Relaxed point defects in Ti5V4C6 (P21/m)

Each is one defect in a periodic cell, named by the atoms that it adds and removes. Nearby atoms may have rearranged, and its site needn't be the most stable one. Unless it was free, the lattice is the bulk crystal's, which may come from another functional.

One C vacancy (C35Ti30V24, net moment 0.8 μB), relaxed in r2SCAN:
89
Lattice="-5.2464 0 7.5117 -5.0568 9.072 0.1322 -15.1705 0 0.3965" pbc="T T T"
V -6.438 2.29 0.285
V -6.397 8.29 0.334
V -11.452 2.276 0.432
V -6.186 5.312 0.365
V -11.435 5.299 0.481
V -11.446 8.308 0.477
V -16.499 2.268 0.56
V -16.469 5.297 0.613
V -16.48 8.318 0.608
C -2.2 0.753 1.191
C -7.272 0.766 1.324
C -7.26 3.8 1.279
C -7.213 6.788 1.329
C -12.315 0.758 1.461
C -12.332 3.781 1.472
C -12.291 6.804 1.516
C -17.353 3.778 1.598
C -17.31 6.804 1.643
Ti -3.002 2.268 2.514
Ti -8.064 2.281 2.638
Ti -5.628 3.791 2.64
Ti -8.106 5.297 2.607
Ti -8.111 8.306 2.637
Ti -5.632 0.741 2.656
V -5.686 6.8 2.739
Ti -10.685 0.757 2.799
Ti -13.125 2.269 2.785
Ti -10.687 3.799 2.796
Ti -13.175 5.294 2.817
Ti -13.18 8.313 2.788
Ti -15.742 0.748 2.923
Ti -15.733 3.788 2.945
Ti -18.217 5.292 2.913
V -10.745 6.793 2.884
Ti -18.223 8.31 2.91
V -15.79 6.804 3.038
C -3.882 0.777 3.77
C -6.416 5.316 3.842
C -8.937 0.787 3.909
C -6.362 2.27 3.878
C -8.936 3.761 3.898
C -8.992 6.802 3.868
C -13.998 0.774 4.041
C -11.424 2.266 4.029
C -11.487 5.315 4.041
C -11.481 8.292 4.002
C -13.992 3.76 4.078
C -19.107 6.801 4.14
C -14.047 6.801 4.052
C -16.531 8.292 4.129
C -16.477 2.266 4.157
C -19.053 3.757 4.168
C -16.51 5.313 4.155
C -21.588 8.293 4.25
V -9.66 2.27 5.014
Ti -7.242 0.767 5.121
Ti -7.236 3.778 5.113
Ti -9.722 5.285 5.107
Ti -9.72 8.322 5.102
V -14.725 2.267 5.159
Ti -12.305 0.746 5.257
V -19.785 2.268 5.273
Ti -12.264 3.726 5.252
Ti -14.794 5.281 5.293
Ti -12.327 6.847 5.26
Ti -14.787 8.325 5.255
Ti -17.356 0.758 5.387
Ti -17.36 3.773 5.399
Ti -19.844 5.282 5.364
Ti -17.413 6.804 5.396
Ti -19.846 8.319 5.366
Ti -22.459 6.804 5.509
C -8.142 2.275 6.397
C -8.078 5.294 6.439
C -13.201 2.266 6.522
C -13.151 8.319 6.567
C -18.265 2.268 6.661
C -18.228 5.294 6.711
C -18.229 8.31 6.708
C -23.268 8.314 6.837
V -8.98 0.759 7.422
V -8.968 3.788 7.435
V -8.947 6.798 7.48
V -14.062 0.764 7.553
V -14.203 3.722 7.597
V -19.097 0.76 7.69
V -19.11 3.777 7.697
V -19.091 6.801 7.745
V -14.189 6.864 7.666
